Trigonal RhNiSi4 from first principles

The starting structure is a guess, made by putting other elements into another crystal's structure, and relaxing or resizing it with learned potentials.

Method
The geometry is from r2SCAN (our DFT code, 500 eV cutoff) under symmetry constraints. Values from PBEsol (our DFT code) and the machine-learned potential PET-OMat-S follow a separate relaxation.

Computing times, on virtual CPUs of a shared AMD EPYC server
Method | k-points | One run
r2SCAN (our DFT code) | 12×12×12 | 68 s on 1 CPU
r2SCAN (VASP) | 12×12×12 | not given
PBEsol (our DFT code) | 12×12×12 | 40 s on 1 CPU
OFR2 (VASP) | 12×12×12 | not given
r2SCAN+rVV10 (our DFT code) | 12×12×12 | 48 s on 1 CPU
HSE06 (our DFT code) | 11×11×11 | 32 s on 12 CPUs
PET-OMat-S | n/a | under 1 s on 1 CPU
One run is the wall time to compute the 6-atom cell from scratch, at fixed geometry with those k-points, plus any analysis of its bands, orbitals and charges, which differs between methods.

The properties listed below are for a state with no moment on Ni. The density of states is a broadened average over interpolated bands, and can be 20% or more from the value at the Fermi level itself.

Structure
The crystal is trigonal (R-3m). Its primitive cell in extended XYZ format, in Å:
6
Lattice="-1.9435 -3.3662 0 3.887 0 0 -1.9435 1.1221 6.4095" pbc="T T T"
Si 0 0 2.329
Si 0 -2.244 4.08
Si 1.943 -1.122 0.769
Si -1.943 -1.122 5.641
Ni 0 0 0
Rh -1.943 -1.122 3.205

Properties
Property | r2SCAN | PBEsol | PET-OMat-S
Formation energy (eV/atom) | −0.434 | −0.517 | −0.421
Volume per atom (Å³) | 13.98 | 13.95 | 14.31
Bulk modulus (GPa) | n/a | 170 | 153
Density of states at E_F (states/eV per atom) | 0.17 | 0.19 | n/a
Shear modulus (GPa) | n/a | 50 | 29
Debye temperature from elasticity (K) | n/a | 421 | 328
Highest phonon at Γ (cm⁻¹) | n/a | 380 | 373

It has no band gap in r2SCAN. It has none in HSE06 either.

Stability
At 0 K, PBEsol finds no imaginary vibration at the zone centre.